Relaxed structures from a DFT study of interstitial C at the C core of the basal 30° Shockley partial in SiC (P63mc)

They can include metastable forms and reference structures, such as a clean host or a free molecule. Learned potentials proposed many of the starting structures, and made any amorphous part.

The defect in the dipole's cell (C449Si448, charge +1, net moment 1 μB), relaxed in r2SCAN:
897
Lattice="19.1785 -20.1684 -0.681 18.2296 20.1684 0.7312 0 0 12.3107" pbc="T T T"
C 15.357 -0.332 0.024
Si 11.807 0.283 0.033
C 19.052 -2.835 0.137
Si 20.819 -2.2 0.118
C 17.27 -17.957 0.201
Si 20.832 -17.331 0.211
C 20.897 -5.354 0.233
Si 19.107 -4.73 0.215
C 13.722 -2.858 0.227
C 24.433 -2.8 0.178
Si 15.479 -2.221 0.155
Si 26.209 -2.137 0.194
C 15.553 -15.435 0.289
C 20.888 -15.442 0.26
Si 19.112 -14.808 0.266
C 19.142 -12.913 0.293
C 24.501 -12.924 0.323
Si 15.586 -12.288 0.323
Si 20.926 -12.289 0.295
C 15.593 -10.403 0.319
C 20.933 -10.398 0.303
Si 17.37 -9.772 0.298
Si 22.715 -9.762 0.326
C 12.034 -7.891 0.346
C 17.361 -7.879 0.276
C 22.707 -7.861 0.316
Si 15.582 -7.261 0.288
Si 20.92 -7.244 0.279
C 15.558 -5.374 0.252
Si 13.779 -4.753 0.288
Si 24.474 -4.696 0.274
C 13.807 -12.904 0.362
C 10.259 -10.39 0.424
C 26.289 -10.402 0.389
Si 12.038 -9.776 0.37
Si 10.257 -7.284 0.406
Si 26.285 -7.21 0.394
C 10.253 -5.404 0.409
C 26.281 -5.299 0.358
Si 10.226 -2.329 0.428
C 10.22 -0.499 0.436
Si 28.071 -9.765 0.456
C 28.067 -7.855 0.48
Si 8.477 -4.802 0.521
Si 29.895 -4.698 0.547
C 31.673 -5.35 0.602
C 8.478 -2.932 0.598
C 29.94 -2.801 0.607
C 3.219 -2.846 0.689
Si 4.992 -2.224 0.686
Si 31.753 -2.191 0.696
C 5.068 -0.328 0.798
C 31.881 -0.297 0.844
Si 3.317 0.314 0.807
Si 8.636 0.277 0.871
Si 30.142 0.344 0.914
Si 35.419 0.321 0.851
C 3.425 2.203 0.896
C 30.203 2.242 1.028
Si 7.039 2.808 0.98
Si 33.739 2.845 0.967
C 7.085 4.696 1.017
Si 5.299 5.346 0.98
Si 7.111 7.864 1.05
C 8.829 2.145 1.055
Si 28.48 2.971 1.142
Si 10.701 5.305 1.136
Si 32.018 5.374 1.07
C 10.691 7.215 1.132
C 28.491 4.827 1.162
Si 26.711 5.42 1.239
C 26.709 7.298 1.231
Si 12.475 7.857 1.207
Si 28.489 7.903 1.171
C 12.466 9.755 1.218
Si 24.926 10.395 1.23
C 24.928 12.278 1.228
C 24.999 2.252 1.312
Si 12.531 2.792 1.339
C 12.5 4.686 1.253
C 17.867 4.725 1.348
C 23.183 4.753 1.318
Si 16.08 5.35 1.317
Si 21.406 5.372 1.337
C 16.053 7.246 1.28
C 21.384 7.264 1.308
Si 17.829 7.876 1.302
Si 23.154 7.895 1.284
C 17.818 9.765 1.294
C 23.15 9.775 1.268
Si 14.25 10.391 1.264
Si 19.597 10.398 1.296
C 14.254 12.291 1.287
C 19.603 12.292 1.308
Si 12.473 12.924 1.252
Si 17.827 12.914 1.316
Si 23.157 12.904 1.278
C 23.174 14.79 1.316
Si 16.08 15.438 1.348
Si 25.074 0.352 1.432
C 14.345 2.19 1.403
C 19.707 2.215 1.415
Si 17.921 2.836 1.41
Si 23.225 2.864 1.365
C 17.852 14.804 1.351
Si 21.407 15.428 1.353
C 16.132 17.334 1.411
Si 17.919 17.964 1.434
C 18.052 -0.323 1.538
C 23.342 -0.298 1.517
Si 19.805 0.32 1.512
C 18.001 19.859 1.516
C 12.706 -0.362 1.636
Si 14.472 0.298 1.559
C 19.931 -17.959 1.736
Si 18.165 -17.328 1.749
C 16.39 -2.847 1.695
C 21.73 -2.823 1.682
Si 18.149 -2.211 1.659
Si 23.502 -2.182 1.681
C 18.216 -15.439 1.8
Si 16.446 -14.805 1.827
Si 21.789 -14.811 1.809
C 21.819 -12.915 1.834
Si 18.252 -12.29 1.835
C 18.261 -10.402 1.837
Si 20.04 -9.768 1.838
C 14.7 -7.887 1.837
C 20.031 -7.872 1.82
Si 18.249 -7.254 1.808
C 12.908 -5.396 1.849
C 18.226 -5.365 1.766
C 23.582 -5.335 1.815
Si 16.443 -4.741 1.771
Si 21.783 -4.718 1.766
C 27.207 -2.721 1.814
Si 12.844 -2.247 1.775
C 16.472 -12.913 1.854
Si 12.925 -12.277 1.911
Si 23.606 -12.291 1.858
C 12.929 -10.399 1.901
C 23.611 -10.396 1.873
Si 14.706 -9.776 1.862
Si 25.394 -9.758 1.918
C 25.388 -7.848 1.922
Si 12.922 -7.278 1.873
Si 23.598 -7.23 1.86
Si 11.132 -4.795 1.941
Si 27.191 -4.654 1.904
Si 9.366 -9.777 1.97
C 9.364 -7.898 1.954
Si 7.588 -7.286 2.029
Si 28.966 -7.222 2.037
C 11.105 -2.905 1.954
C 7.593 -5.411 2.063
C 28.976 -5.317 2.054
Si 5.833 -4.758 2.125
Si 29.052 -2.159 2.146
Si 32.581 -4.722 2.166
C 5.863 -2.864 2.199
C 32.632 -2.825 2.235
Si 7.639 -2.267 2.172
Si 2.345 -2.209 2.24
Si 34.43 -2.201 2.277
C 7.723 -0.371 2.332
C 2.422 -0.314 2.325
Si 0.665 0.319 2.337
Si 27.635 0.55 2.348
C 34.521 -0.306 2.378
Si 5.975 0.295 2.35
Si 32.761 0.329 2.41
C 29.274 -0.293 2.458
C 6.112 2.182 2.48
C 32.846 2.219 2.501
Si 4.334 2.828 2.455
C 4.391 4.717 2.503
Si 9.792 2.744 2.648
Si 31.092 2.861 2.569
C 9.797 4.655 2.646
C 31.126 4.75 2.615
Si 8.003 5.317 2.577
C 8.009 7.225 2.595
C 27.62 2.369 2.705
Si 29.371 5.417 2.694
C 29.378 7.295 2.702
Si 9.794 7.856 2.661
C 9.788 9.758 2.684
Si 11.571 10.395 2.749
Si 25.852 2.917 2.822
C 25.828 4.791 2.796
Si 13.402 5.335 2.792
Si 24.055 5.396 2.842
C 13.377 7.234 2.76
C 18.721 7.255 2.847
C 24.044 7.281 2.82
Si 15.157 7.868 2.808
Si 20.494 7.883 2.845
Si 25.818 7.901 2.777
C 15.145 9.76 2.808
C 20.486 9.77 2.832
C 25.816 9.777 2.76
Si 16.926 10.394 2.832
Si 22.262 10.4 2.813
C 11.57 12.301 2.776
C 16.932 12.291 2.849
C 22.268 12.29 2.819
Si 15.153 12.916 2.836
Si 20.494 12.913 2.848
C 11.62 2.137 2.874
C 22.357 2.23 2.923
Si 15.251 2.828 2.929
Si 20.579 2.847 2.942
C 15.196 4.716 2.857
C 20.528 4.735 2.886
Si 18.747 5.361 2.881
C 15.178 14.808 2.87
C 20.517 14.801 2.885
Si 18.747 15.435 2.9
C 26.053 -0.247 2.986
Si 22.446 0.335 3.035
C 17.046 2.207 2.958
C 18.795 17.33 2.962
C 15.43 -0.336 3.084
C 20.698 -0.312 3.074
Si 17.168 0.312 3.059
C 19.05 -2.834 3.216
Si 15.508 -2.225 3.226
Si 20.816 -2.199 3.197
Si 11.824 0.248 3.204
C 17.27 -17.957 3.279
Si 20.832 -17.331 3.288
C 20.888 -15.442 3.338
Si 19.112 -14.808 3.344
C 15.571 -5.381 3.329
C 20.897 -5.354 3.312
Si 19.107 -4.73 3.293
C 13.762 -2.878 3.295
C 24.448 -2.787 3.255
Si 26.236 -2.117 3.278
C 15.554 -15.434 3.366
C 13.808 -12.904 3.44
C 19.142 -12.914 3.371
C 24.502 -12.925 3.4
Si 15.587 -12.29 3.4
Si 20.926 -12.289 3.373
C 15.595 -10.406 3.396
C 20.933 -10.399 3.381
Si 12.039 -9.78 3.447
Si 17.372 -9.775 3.376
Si 22.715 -9.763 3.404
C 12.036 -7.899 3.424
C 17.366 -7.882 3.353
C 22.706 -7.863 3.395
Si 15.589 -7.267 3.366
Si 20.92 -7.245 3.358
C 26.283 -5.299 3.434
Si 13.795 -4.769 3.362
Si 24.48 -4.689 3.352
C 10.257 -10.391 3.502
C 26.289 -10.403 3.467
Si 28.072 -9.766 3.533
Si 10.254 -7.301 3.481
Si 26.286 -7.21 3.471
C 10.25 -5.434 3.486
C 28.068 -7.855 3.558
Si 8.482 -4.802 3.595
Si 29.894 -4.699 3.63
Si 10.253 -2.347 3.554
C 31.673 -5.35 3.681
C 8.486 -2.925 3.675
C 29.936 -2.803 3.697
C 3.216 -2.846 3.763
Si 4.99 -2.222 3.755
Si 31.748 -2.187 3.781
C 5.069 -0.327 3.861
C 31.861 -0.293 3.94
Si 8.605 0.246 3.859
Si 3.318 0.314 3.876
Si 35.421 0.321 3.928
C 10.269 -0.526 4.035
Si 30.102 0.352 4.009
C 3.425 2.203 3.974
Si 7.04 2.803 4.05
Si 33.739 2.846 4.044
C 8.828 2.13 4.115
C 30.206 2.24 4.112
C 7.087 4.693 4.093
Si 5.3 5.344 4.056
Si 32.019 5.374 4.148
Si 7.112 7.863 4.127
Si 28.475 2.927 4.229
C 28.487 4.803 4.244
Si 10.711 5.311 4.204
C 10.694 7.219 4.208
Si 28.488 7.904 4.249
C 12.51 4.693 4.321
Si 26.713 5.413 4.317
C 26.71 7.294 4.309
Si 12.477 7.859 4.284
C 12.467 9.756 4.296
C 23.15 9.775 4.346
Si 14.25 10.392 4.342
Si 24.926 10.396 4.308
C 24.929 12.279 4.307
Si 12.473 12.924 4.33
C 24.998 2.261 4.387
Si 12.56 2.803 4.397
Si 23.225 2.865 4.441
C 17.867 4.726 4.428
C 23.182 4.753 4.395
Si 16.081 5.351 4.397
Si 21.405 5.372 4.414
C 16.053 7.247 4.359
C 21.384 7.264 4.385
Si 17.829 7.876 4.38
Si 23.154 7.894 4.361
C 17.819 9.765 4.372
Si 19.597 10.397 4.373
C 14.254 12.292 4.365
C 19.603 12.291 4.385
Si 17.827 12.914 4.393
Si 23.157 12.904 4.355
C 17.852 14.804 4.428
C 23.173 14.79 4.392
Si 16.08 15.438 4.425
Si 21.407 15.429 4.429
Si 25.112 0.369 4.493
C 14.375 2.194 4.47
C 19.709 2.216 4.496
Si 17.923 2.837 4.49
C 16.132 17.333 4.488
Si 17.919 17.963 4.511
C 18.054 -0.32 4.629
C 23.361 -0.289 4.578
Si 14.575 0.3 4.608
Si 19.806 0.32 4.598
C 18.002 19.859 4.593
Si 18.153 -2.209 4.742
C 12.896 -0.37 4.652
C 19.933 -17.96 4.814
Si 18.166 -17.329 4.828
C 18.228 -5.366 4.845
Si 21.785 -4.716 4.843
C 16.395 -2.846 4.781
C 21.733 -2.82 4.757
Si 12.896 -2.266 4.834
Si 23.506 -2.174 4.754
C 18.216 -15.44 4.878
Si 16.446 -14.806 4.905
Si 21.79 -14.811 4.886
C 16.472 -12.913 4.933
C 21.819 -12.915 4.912
Si 18.252 -12.291 4.914
Si 23.607 -12.294 4.936
C 18.261 -10.403 4.916
Si 14.71 -9.781 4.94
Si 20.04 -9.769 4.916
C 14.71 -7.898 4.915
C 20.032 -7.873 4.898
Si 12.935 -7.295 4.949
Si 18.25 -7.255 4.887
Si 23.599 -7.23 4.936
C 12.935 -5.427 4.925
C 23.583 -5.335 4.89
Si 16.446 -4.741 4.851
C 27.198 -2.731 4.896
Si 12.926 -12.277 4.989
C 12.931 -10.399 4.98
C 23.612 -10.398 4.951
Si 25.395 -9.759 4.996
C 9.363 -7.899 5.036
C 25.389 -7.848 4.999
Si 11.164 -4.85 5
Si 27.189 -4.657 4.982
C 11.184 -3.02 4.984
Si 9.365 -9.778 5.051
Si 7.589 -7.282 5.107
Si 28.965 -7.224 5.115
C 7.593 -5.402 5.14
C 28.974 -5.321 5.133
Si 5.829 -4.759 5.199
Si 32.583 -4.723 5.243
Si 7.612 -2.255 5.23
Si 29.023 -2.148 5.225
C 5.85 -2.866 5.272
C 32.638 -2.828 5.31
Si 2.345 -2.209 5.316
Si 34.433 -2.201 5.354
C 7.653 -0.364 5.361
C 2.429 -0.314 5.404
Si 0.668 0.318 5.415
Si 5.951 0.304 5.423
C 29.163 -0.263 5.519
C 34.528 -0.306 5.453
Si 32.774 0.331 5.479
Si 4.335 2.831 5.531
C 6.109 2.183 5.553
C 32.849 2.221 5.579
Si 31.097 2.863 5.643
C 4.392 4.717 5.58
C 10.357 -0.514 5.662
Si 9.832 2.769 5.688
C 9.807 4.665 5.712
C 31.128 4.752 5.692
Si 8.006 5.312 5.651
C 8.01 7.221 5.672
Si 9.795 7.852 5.739
C 27.592 2.372 5.778
Si 29.372 5.42 5.763
C 13.376 7.233 5.839
C 29.378 7.296 5.776
C 9.788 9.756 5.763
C 25.816 9.776 5.837
Si 11.571 10.394 5.827
C 11.668 2.162 5.926
Si 25.838 2.928 5.897
C 15.193 4.716 5.938
C 25.822 4.798 5.875
Si 13.4 5.333 5.873
Si 24.052 5.399 5.919
C 18.722 7.255 5.925
C 24.042 7.283 5.898
Si 15.156 7.868 5.887
Si 20.495 7.883 5.923
Si 25.818 7.901 5.854
C 15.145 9.76 5.886
C 20.486 9.77 5.91
Si 16.926 10.394 5.909
Si 22.262 10.399 5.89
C 11.57 12.301 5.854
C 16.932 12.291 5.927
C 22.267 12.29 5.896
Si 15.153 12.915 5.914
Si 20.494 12.913 5.925
C 15.179 14.807 5.948
C 25.947 -0.284 6.043
C 17.044 2.207 6.041
C 22.361 2.23 6.002
Si 15.249 2.828 6.009
Si 20.581 2.847 6.021
C 20.529 4.735 5.965
Si 18.748 5.361 5.961
C 20.516 14.801 5.962
Si 18.747 15.435 5.978
C 18.795 17.33 6.04
Si 11.952 0.274 6.089
Si 22.458 0.335 6.106
Si 27.59 0.553 6.141
C 15.423 -0.331 6.192
C 20.707 -0.311 6.154
Si 17.164 0.313 6.157
C 19.053 -2.833 6.297
C 24.432 -2.8 6.334
Si 15.508 -2.221 6.314
Si 20.819 -2.199 6.277
Si 26.208 -2.137 6.349
C 17.27 -17.957 6.358
Si 20.834 -17.332 6.366
C 15.553 -15.435 6.445
C 20.89 -15.443 6.415
Si 19.113 -14.809 6.422
C 19.143 -12.914 6.449
C 17.366 -7.882 6.432
Si 15.588 -7.266 6.443
Si 20.92 -7.245 6.435
C 15.571 -5.38 6.409
C 20.898 -5.354 6.39
Si 13.796 -4.765 6.441
Si 19.108 -4.729 6.372
Si 24.474 -4.696 6.43
C 13.761 -2.872 6.385
Si 10.275 -2.307 6.438
C 13.807 -12.904 6.519
C 24.505 -12.932 6.477
Si 15.586 -12.29 6.48
Si 20.927 -12.29 6.451
C 15.595 -10.406 6.477
C 20.934 -10.399 6.459
C 26.289 -10.405 6.545
Si 12.039 -9.779 6.526
Si 17.372 -9.774 6.455
Si 22.715 -9.763 6.481
C 12.035 -7.895 6.502
C 22.707 -7.862 6.472
Si 26.285 -7.211 6.549
C 26.281 -5.299 6.514
Si 8.945 0.293 6.516
C 10.258 -10.392 6.581
Si 28.071 -9.767 6.611
C 28.067 -7.856 6.636
Si 10.254 -7.295 6.563
C 10.251 -5.422 6.559
Si 8.488 -4.786 6.663
Si 29.895 -4.698 6.702
C 8.494 -2.88 6.732
C 31.673 -5.35 6.758
C 3.216 -2.846 6.841
C 29.94 -2.801 6.762
Si 4.986 -2.222 6.825
Si 31.753 -2.191 6.851
C 5.075 -0.33 6.945
C 31.881 -0.297 6.999
Si 3.319 0.313 6.96
Si 35.42 0.321 7.007
Si 30.142 0.344 7.069
C 8.878 2.116 7.146
C 3.429 2.201 7.051
Si 7.063 2.772 7.108
Si 33.739 2.845 7.123
Si 5.308 5.334 7.132
C 30.203 2.242 7.183
C 7.1 4.672 7.167
Si 32.018 5.373 7.226
Si 7.113 7.861 7.205
Si 28.48 2.971 7.297
C 28.491 4.827 7.318
Si 10.703 5.301 7.291
C 10.691 7.212 7.289
Si 28.489 7.902 7.327
C 12.502 4.692 7.407
Si 26.711 5.419 7.394
C 16.053 7.246 7.437
C 26.709 7.297 7.387
Si 12.475 7.855 7.364
Si 23.154 7.895 7.439
C 12.465 9.754 7.374
C 23.15 9.776 7.424
Si 14.25 10.391 7.42
Si 24.927 10.396 7.385
C 14.254 12.291 7.442
C 24.928 12.28 7.383
Si 12.473 12.924 7.408
Si 23.156 12.902 7.432
C 24.999 2.252 7.468
Si 12.544 2.803 7.479
Si 23.224 2.864 7.522
C 17.866 4.726 7.507
C 23.183 4.753 7.474
Si 16.079 5.351 7.476
Si 21.405 5.372 7.493
C 21.384 7.264 7.463
Si 17.829 7.876 7.458
C 17.818 9.765 7.45
Si 19.597 10.398 7.451
C 19.603 12.292 7.463
Si 17.827 12.914 7.471
C 17.852 14.804 7.506
C 23.171 14.789 7.468
Si 16.08 15.438 7.503
Si 21.405 15.428 7.506
Si 25.074 0.352 7.588
C 14.352 2.192 7.552
C 19.706 2.216 7.575
Si 17.92 2.837 7.571
C 16.132 17.334 7.567
Si 17.92 17.963 7.589
C 12.726 -0.357 7.72
C 18.054 -0.321 7.714
C 23.342 -0.297 7.674
Si 14.489 0.3 7.691
Si 19.806 0.321 7.679
C 18.003 19.859 7.673
C 21.73 -2.823 7.839
Si 18.152 -2.21 7.824
Si 23.502 -2.182 7.837
C 19.934 -17.96 7.892
Si 18.167 -17.329 7.905
C 18.226 -5.365 7.924
Si 16.444 -4.74 7.931
Si 21.783 -4.718 7.923
C 16.392 -2.845 7.865
Si 12.853 -2.245 7.904
C 18.217 -15.44 7.955
Si 16.447 -14.806 7.983
Si 21.793 -14.816 7.963
C 16.472 -12.913 8.011
C 21.822 -12.918 7.989
Si 18.253 -12.29 7.992
Si 23.608 -12.295 8.012
C 18.261 -10.402 7.994
C 23.612 -10.399 8.027
Si 14.706 -9.775 8.017
Si 20.04 -9.768 7.993
C 14.7 -7.885 7.992
C 20.031 -7.872 7.976
Si 12.922 -7.275 8.026
Si 18.249 -7.254 7.965
Si 23.598 -7.23 8.015
C 12.908 -5.391 8
C 23.582 -5.335 7.971
C 11.102 -2.877 8.034
C 27.207 -2.721 7.97
Si 12.925 -12.276 8.068
C 12.929 -10.397 8.058
Si 9.366 -9.776 8.129
Si 25.394 -9.759 8.073
C 9.364 -7.895 8.114
C 25.388 -7.849 8.077
Si 11.136 -4.781 8.063
Si 27.191 -4.654 8.059
Si 7.589 -7.281 8.181
Si 28.966 -7.223 8.193
C 7.596 -5.396 8.211
C 28.976 -5.318 8.209
C 9.025 -0.335 8.215
Si 5.826 -4.77 8.276
Si 32.581 -4.722 8.321
C 5.841 -2.867 8.348
Si 7.609 -2.351 8.335
Si 29.052 -2.159 8.302
C 32.632 -2.825 8.39
Si 2.346 -2.209 8.396
Si 34.43 -2.201 8.432
C 2.429 -0.314 8.483
C 34.521 -0.306 8.533
Si 0.669 0.318 8.494
Si 5.971 0.291 8.491
Si 27.635 0.55 8.503
C 29.274 -0.293 8.613
Si 32.761 0.329 8.565
C 6.141 2.169 8.628
Si 4.344 2.821 8.606
C 7.689 -0.401 8.731
C 32.846 2.219 8.657
Si 31.092 2.861 8.724
C 4.4 4.709 8.657
Si 8.002 5.307 8.729
C 8.009 7.217 8.75
Si 9.797 2.722 8.794
C 9.79 4.637 8.798
C 31.126 4.75 8.771
Si 29.371 5.418 8.849
Si 9.793 7.851 8.817
C 9.787 9.755 8.84
C 27.62 2.369 8.86
C 13.375 7.232 8.917
C 29.378 7.296 8.858
Si 25.819 7.902 8.932
C 25.817 9.778 8.915
Si 11.57 10.394 8.904
C 11.57 12.3 8.932
C 11.621 2.149 9.013
Si 25.853 2.917 8.978
C 15.189 4.713 9.016
C 20.528 4.736 9.043
C 25.828 4.791 8.951
Si 13.396 5.332 8.953
Si 18.747 5.361 9.039
Si 24.055 5.396 8.997
C 18.722 7.255 9.003
C 24.044 7.282 8.975
Si 15.156 7.867 8.965
Si 20.494 7.883 9
C 15.144 9.759 8.964
C 20.486 9.77 8.988
Si 16.926 10.394 8.987
Si 22.262 10.4 8.968
C 16.932 12.291 9.004
C 22.267 12.29 8.974
Si 15.152 12.915 8.992
Si 20.494 12.913 9.003
C 15.178 14.808 9.026
C 20.517 14.801 9.04
C 26.054 -0.247 9.142
C 17.033 2.205 9.118
C 22.357 2.23 9.08
Si 15.238 2.824 9.089
Si 20.578 2.847 9.1
Si 18.747 15.435 9.056
C 18.796 17.33 9.118
C 20.699 -0.312 9.235
Si 11.787 0.265 9.203
Si 17.137 0.311 9.228
Si 22.447 0.335 9.194
C 10.027 -0.453 9.284
C 15.375 -0.333 9.258
C 17.271 -17.957 9.434
Si 20.836 -17.332 9.443
C 19.05 -2.834 9.377
C 24.449 -2.788 9.41
Si 15.486 -2.221 9.388
Si 20.816 -2.2 9.356
Si 26.237 -2.117 9.433
C 15.554 -15.434 9.521
C 20.891 -15.444 9.492
Si 19.114 -14.809 9.499
C 19.143 -12.914 9.526
Si 20.927 -12.29 9.528
C 20.934 -10.399 9.536
Si 17.37 -9.772 9.532
C 17.361 -7.878 9.509
C 22.706 -7.863 9.55
Si 15.583 -7.26 9.521
Si 20.919 -7.245 9.513
C 15.56 -5.373 9.485
C 20.896 -5.354 9.469
Si 13.782 -4.753 9.518
Si 19.106 -4.729 9.451
Si 24.48 -4.69 9.507
C 13.729 -2.857 9.458
C 13.808 -12.903 9.596
C 24.502 -12.927 9.555
Si 15.586 -12.288 9.556
C 15.593 -10.402 9.553
C 26.289 -10.404 9.622
Si 12.038 -9.775 9.603
Si 22.715 -9.764 9.558
C 12.035 -7.889 9.579
Si 10.258 -7.285 9.636
Si 26.286 -7.21 9.626
C 10.254 -5.402 9.632
C 26.283 -5.299 9.59
Si 10.21 -2.348 9.608
C 10.258 -10.388 9.658
Si 28.071 -9.766 9.688
C 28.067 -7.855 9.713
C 31.673 -5.35 9.836
Si 8.478 -4.811 9.756
Si 29.894 -4.699 9.785
C 8.471 -2.934 9.834
C 3.219 -2.845 9.921
C 29.936 -2.803 9.852
Si 4.99 -2.221 9.921
Si 31.748 -2.187 9.936
C 5.088 -0.327 10.021
Si 3.325 0.312 10.037
C 31.86 -0.293 10.095
Si 35.421 0.321 10.083
C 3.433 2.201 10.127
Si 30.102 0.352 10.164
Si 7.038 2.803 10.213
Si 33.739 2.846 10.2
C 7.087 4.689 10.249
Si 5.301 5.342 10.213
Si 8.58 0.274 10.258
C 8.832 2.131 10.299
C 30.206 2.24 10.267
Si 32.019 5.374 10.303
Si 7.112 7.862 10.282
Si 28.475 2.927 10.384
C 28.487 4.803 10.399
Si 10.697 5.298 10.367
C 10.689 7.21 10.364
Si 12.473 7.854 10.441
Si 28.488 7.905 10.404
C 24.999 2.262 10.542
C 12.497 4.687 10.481
Si 26.713 5.414 10.472
C 16.052 7.245 10.514
C 21.385 7.265 10.54
C 26.711 7.295 10.464
Si 17.829 7.876 10.536
Si 23.155 7.895 10.516
C 12.465 9.753 10.452
C 17.818 9.765 10.527
C 23.15 9.776 10.501
Si 14.249 10.39 10.497
Si 19.596 10.397 10.529
Si 24.927 10.397 10.462
C 14.253 12.291 10.52
C 19.603 12.292 10.541
C 24.929 12.282 10.459
Si 12.472 12.924 10.486
Si 17.827 12.914 10.549
Si 23.157 12.903 10.511
C 23.173 14.791 10.548
Si 25.114 0.37 10.648
C 14.338 2.19 10.631
Si 12.528 2.797 10.564
Si 17.915 2.835 10.647
Si 23.225 2.865 10.596
C 17.864 4.724 10.584
C 23.183 4.754 10.551
Si 16.077 5.349 10.553
Si 21.406 5.373 10.57
C 17.853 14.804 10.584
Si 16.08 15.438 10.581
Si 21.406 15.429 10.585
C 16.133 17.333 10.644
C 23.364 -0.289 10.734
C 19.702 2.215 10.652
Si 17.92 17.963 10.666
C 18.004 19.859 10.748
C 12.679 -0.355 10.804
C 18.035 -0.322 10.785
Si 14.452 0.297 10.767
Si 19.795 0.319 10.754
C 16.379 -2.843 10.938
C 21.735 -2.821 10.913
Si 18.142 -2.211 10.898
Si 23.507 -2.174 10.909
C 19.934 -17.96 10.968
Si 18.166 -17.329 10.982
C 18.217 -15.44 11.033
Si 21.79 -14.811 11.042
Si 18.247 -7.253 11.042
C 18.221 -5.364 11
C 23.584 -5.335 11.045
Si 16.437 -4.738 11.008
Si 21.786 -4.717 10.999
Si 12.833 -2.24 10.991
Si 16.446 -14.806 11.06
C 16.472 -12.912 11.088
C 21.819 -12.915 11.067
Si 12.926 -12.275 11.144
Si 18.252 -12.29 11.069
Si 23.606 -12.292 11.091
C 12.929 -10.396 11.135
C 18.26 -10.401 11.071
C 23.611 -10.396 11.105
Si 14.705 -9.773 11.095
Si 20.039 -9.768 11.071
C 14.698 -7.883 11.07
C 20.03 -7.872 11.053
Si 12.921 -7.273 11.105
Si 23.599 -7.23 11.091
C 12.905 -5.388 11.08
Si 27.189 -4.657 11.137
C 11.093 -2.891 11.143
C 27.199 -2.731 11.051
Si 9.367 -9.772 11.205
Si 25.394 -9.758 11.151
C 9.367 -7.888 11.189
C 25.389 -7.847 11.154
Si 11.13 -4.787 11.156
Si 7.588 -7.286 11.263
Si 28.965 -7.224 11.27
C 7.592 -5.41 11.296
C 28.974 -5.321 11.288
Si 5.83 -4.76 11.358
Si 32.583 -4.723 11.398
C 5.855 -2.865 11.432
Si 7.622 -2.268 11.427
Si 29.023 -2.148 11.381
C 32.637 -2.828 11.465
Si 2.347 -2.209 11.475
Si 34.433 -2.201 11.509
C 2.43 -0.314 11.559
C 34.528 -0.306 11.607
Si 0.668 0.318 11.57
Si 5.959 0.3 11.602
Si 32.774 0.331 11.634
C 7.694 -0.38 11.68
C 29.163 -0.263 11.674
C 6.112 2.183 11.716
C 32.849 2.221 11.734
Si 4.333 2.83 11.69
C 4.392 4.717 11.736
Si 31.097 2.863 11.798
C 31.128 4.752 11.847
Si 8.001 5.317 11.811
C 8.008 7.224 11.828
C 27.592 2.372 11.933
Si 9.793 2.753 11.895
C 9.793 4.657 11.88
Si 29.372 5.42 11.918
C 29.379 7.297 11.931
Si 9.793 7.852 11.894
C 9.788 9.756 11.917
C 25.823 4.798 12.031
Si 13.394 5.328 12.03
C 13.374 7.229 11.994
Si 15.155 7.866 12.042
Si 25.819 7.903 12.009
C 15.144 9.759 12.041
C 25.817 9.78 11.992
Si 11.57 10.394 11.982
Si 22.262 10.4 12.046
C 11.57 12.3 12.009
C 11.621 2.161 12.099
Si 25.838 2.928 12.052
C 15.188 4.711 12.092
C 20.529 4.735 12.119
Si 18.748 5.361 12.114
Si 24.052 5.4 12.074
C 18.722 7.255 12.08
C 24.043 7.285 12.053
Si 20.495 7.883 12.078
C 20.486 9.77 12.065
Si 16.926 10.394 12.065
C 16.932 12.29 12.082
C 22.268 12.29 12.052
Si 15.153 12.915 12.069
Si 20.494 12.913 12.081
C 15.179 14.807 12.103
C 20.517 14.801 12.118
Si 18.748 15.435 12.134
C 25.948 -0.285 12.198
C 17.029 2.205 12.195
C 22.36 2.23 12.155
Si 15.233 2.821 12.166
Si 20.58 2.847 12.175
C 18.796 17.33 12.196
C 20.707 -0.312 12.304
Si 17.127 0.31 12.302
Si 22.458 0.335 12.259
Si 27.59 0.554 12.296
